Relaxed structures: In0.5625Ga0.4375As/Al0.625Ga0.375As0.4375Sb0.5625 on In0.375Al0.625As(001)

Each layer is strained to the substrate's lattice, and an alloy is one quasirandom cell.

A superlattice of the two layers (Al17As34Ga18In13Sb14), relaxed in r2SCAN:
96
Lattice="8.235 0 0 0 8.235 0 0 0 35.9791" pbc="T T T"
Ga 4.102 4.203 0.745
In -0.001 4.144 0.798
In 4.109 8.147 0.784
In 8.228 8.202 0.862
As 2.159 4.22 2.238
As 6.065 4.139 2.26
As 2.073 8.132 2.407
As 6.147 8.232 2.435
Ga 6.129 2.123 3.73
Ga 6.154 6.126 3.739
In 2.085 2.115 3.785
Ga 2.072 6.117 3.769
As 4.123 6.085 5.143
As 8.221 6.074 5.112
As 8.106 2.165 5.197
As 4.232 2.159 5.261
Ga 8.19 4.151 6.636
Ga 4.154 4.162 6.659
In 4.153 8.201 6.671
In 8.185 8.208 6.658
As 2.054 4.125 7.968
As 6.176 4.224 8.089
As 2.06 0.013 8.186
As 6.161 8.136 8.305
In 2.085 2.138 9.679
In 6.16 2.126 9.676
In 2.083 6.117 9.671
Ga 6.165 6.115 9.662
As 8.126 6.142 11.096
As 0.001 2.077 11.224
As 4.24 6.06 11.189
As 4.13 2.185 11.314
In 4.176 8.204 12.711
In 8.179 8.185 12.713
Ga 4.179 4.162 12.759
In 8.188 4.154 12.763
As 2.161 4.238 14.149
As 2.06 8.12 14.213
As 6.09 4.12 14.337
As 6.178 0.006 14.396
In 2.064 2.08 15.619
Ga 2.092 6.16 15.65
Ga 6.162 6.168 15.74
Ga 6.165 2.074 15.761
As 0.051 6.151 17.062
As 4.085 6.174 17.105
As 4.157 2.063 17.177
As 8.191 2.079 17.182
Al 4.047 4.133 18.514
Al 0.085 4.155 18.527
Al 0.101 8.193 18.466
Ga 4.051 8.221 18.494
As 2.076 4.14 19.979
As 2.071 8.213 19.952
Sb 6.183 8.181 19.984
Sb 6.172 4.162 20.059
Al 2.071 2.051 21.319
Al 2.133 6.184 21.414
Al 6.185 2.02 21.548
Al 6.063 6.209 21.683
Sb 0.079 2.017 23.042
Sb 4.058 2.035 23.042
As 4.025 6.205 23.021
Sb 0.056 6.202 23.058
Ga 4.08 4.227 24.479
Al 0.007 4.103 24.597
Ga 4.009 8.131 24.57
Ga 0.118 8.231 24.693
Sb 2.091 4.141 26.136
Sb 6.122 4.158 26.128
As 2.102 8.185 26.125
Sb 6.145 8.197 26.117
Ga 2.158 1.949 27.541
Ga 6.054 2.05 27.67
Al 2.073 6.273 27.665
Al 6.178 6.187 27.804
Sb 0.042 2.034 29.099
As 4.05 2.032 29.089
As 0.064 6.208 29.113
As 4.07 6.199 29.102
Al 3.998 4.115 30.448
Ga 4.044 0.002 30.503
Al 0.142 4.233 30.568
Al 0.117 8.124 30.642
Sb 6.145 4.146 31.971
As 2.116 4.153 32.03
As 2.134 8.195 32.061
Sb 6.129 8.198 32.063
Al 2.101 2.067 33.381
Al 2.202 6.161 33.509
Al 6.164 2.085 33.572
Al 6 6.138 33.666
Sb 0.067 2.037 35.028
Sb 0.014 6.192 34.97
Sb 4.076 2.138 35.126
As 4.067 6.088 35.139
